Relaxed structures: P4/mmm Sr2Nb5O9(001) on P-6m2 WC(10-10)

1 cell of Sr2Nb5O9(001) on 2 of WC(10-10), with [010] along [1-213]; the film is strained by −0.8% and −3.2% in the plane and +1.3% along its normal. The learned potential PET-MAD placed the film on the substrate, for up to three pairs of terminations. DFT then relaxed up to 6 Å on each side of the interface, with the rest of the substrate held and the rest of the film rigid, and the same atoms of each slab alone.

The interface (10 C, 5 Nb, 9 O, 2 Sr and 10 W atoms), relaxed in r2SCAN+rVV10:
36
Lattice="2.8329 2.9049 0 -2.8329 2.9049 0 0 0 38.4" pbc="T T F"
W -0.002 2.905 7.542
W 2.83 2.905 7.542
C 1.413 1.452 8.268
C 1.413 4.357 8.268
W -0.001 1.452 9.973
W -0.002 4.357 9.973
C -1.421 2.905 10.829
C 1.411 2.905 10.829
W 0 0 12.503
W 0 2.905 12.503
C -1.416 1.453 13.342
C 1.416 1.453 13.342
W 0 1.452 15.023
W 0 4.357 15.019
C -1.416 2.905 15.864
C 1.416 2.905 15.864
W 0 2.919 17.544
W 0 5.795 17.544
C -1.312 1.452 18.314
C 1.312 1.452 18.313
Nb -0.001 1.452 20.164
O -1.417 2.904 20.774
O 1.416 2.904 20.774
Nb -1.417 2.903 22.755
Nb 1.416 2.904 22.755
O -0.001 4.356 22.756
Nb -0.002 1.45 24.765
O -1.417 2.904 24.974
O 1.415 2.903 24.974
Sr 0.004 4.365 26.71
O -0.007 1.442 26.924
Nb 0 1.453 28.891
O -1.415 2.907 28.9
O 1.413 2.902 28.901
Sr 0.008 4.371 30.595
O -0.014 1.429 30.874

The strained slab of P4/mmm Sr2Nb5O9(001) alone (5 Nb, 9 O and 2 Sr atoms), relaxed in r2SCAN+rVV10:
16
Lattice="2.8329 2.9049 0 -2.8329 2.9049 0 0 0 24" pbc="T T F"
O -1.416 2.901 6.909
O 1.417 2.9 6.909
Nb 0 1.448 6.988
Nb -1.416 2.901 8.978
Nb 1.417 2.9 8.978
O 0 4.353 9.084
Nb 0 1.447 11.052
O -1.416 2.9 11.165
O 1.416 2.899 11.165
Sr 0.005 4.36 12.936
O -0.006 1.438 13.15
Nb 0.001 1.449 15.117
O -1.413 2.903 15.126
O 1.414 2.898 15.127
Sr 0.009 4.367 16.821
O -0.012 1.425 17.1

The interface (10 C, 5 Nb, 9 O, 2 Sr and 10 W atoms), relaxed in r2SCAN+rVV10:
36
Lattice="2.8329 2.9049 0 -2.8329 2.9049 0 0 0 38.4" pbc="T T F"
W -0.002 2.905 7.391
W 2.83 2.905 7.391
C 1.413 1.452 8.118
C 1.413 4.357 8.118
W -0.001 1.452 9.822
W -0.002 4.357 9.822
C -1.421 2.905 10.678
C 1.411 2.905 10.678
W 0 0 12.352
W 0 2.905 12.352
C -1.416 1.453 13.191
C 1.416 1.453 13.191
W 0.001 1.452 14.873
W 0.001 4.357 14.872
C -1.412 2.911 15.707
C 1.41 2.911 15.708
W 0.01 0.04 17.389
W 0.007 2.933 17.411
C 1.413 1.459 18.098
C 1.399 4.364 18.099
Sr -0.204 5.144 20.55
O -0.039 2.613 20.895
Nb -0.117 2.459 22.746
O -1.522 3.955 22.855
O 1.322 3.966 22.869
O -0.078 2.559 24.779
Sr -0.107 5.382 24.752
O -1.503 3.988 26.712
O 1.328 3.988 26.713
Nb -0.086 2.535 26.845
O -0.087 5.439 28.757
Nb -1.5 3.984 28.91
Nb 1.329 3.989 28.911
Nb -0.085 2.542 30.877
O -1.502 3.993 30.991
O 1.328 3.991 30.991

The strained slab of P4/mmm Sr2Nb5O9(001) alone (5 Nb, 9 O and 2 Sr atoms), relaxed in r2SCAN+rVV10:
16
Lattice="2.8329 2.9049 0 -2.8329 2.9049 0 0 0 24" pbc="T T F"
O -0.102 2.585 6.922
Sr -0.084 5.501 7.176
Nb -0.09 2.592 8.881
O -1.508 4.044 8.879
O 1.324 4.043 8.879
O -0.095 2.59 10.857
Sr -0.087 5.495 11.07
O -1.506 4.043 12.825
O 1.325 4.043 12.827
Nb -0.09 2.59 12.958
O -0.091 5.493 14.871
Nb -1.503 4.038 15.023
Nb 1.325 4.043 15.024
Nb -0.089 2.597 16.99
O -1.505 4.047 17.104
O 1.325 4.046 17.104
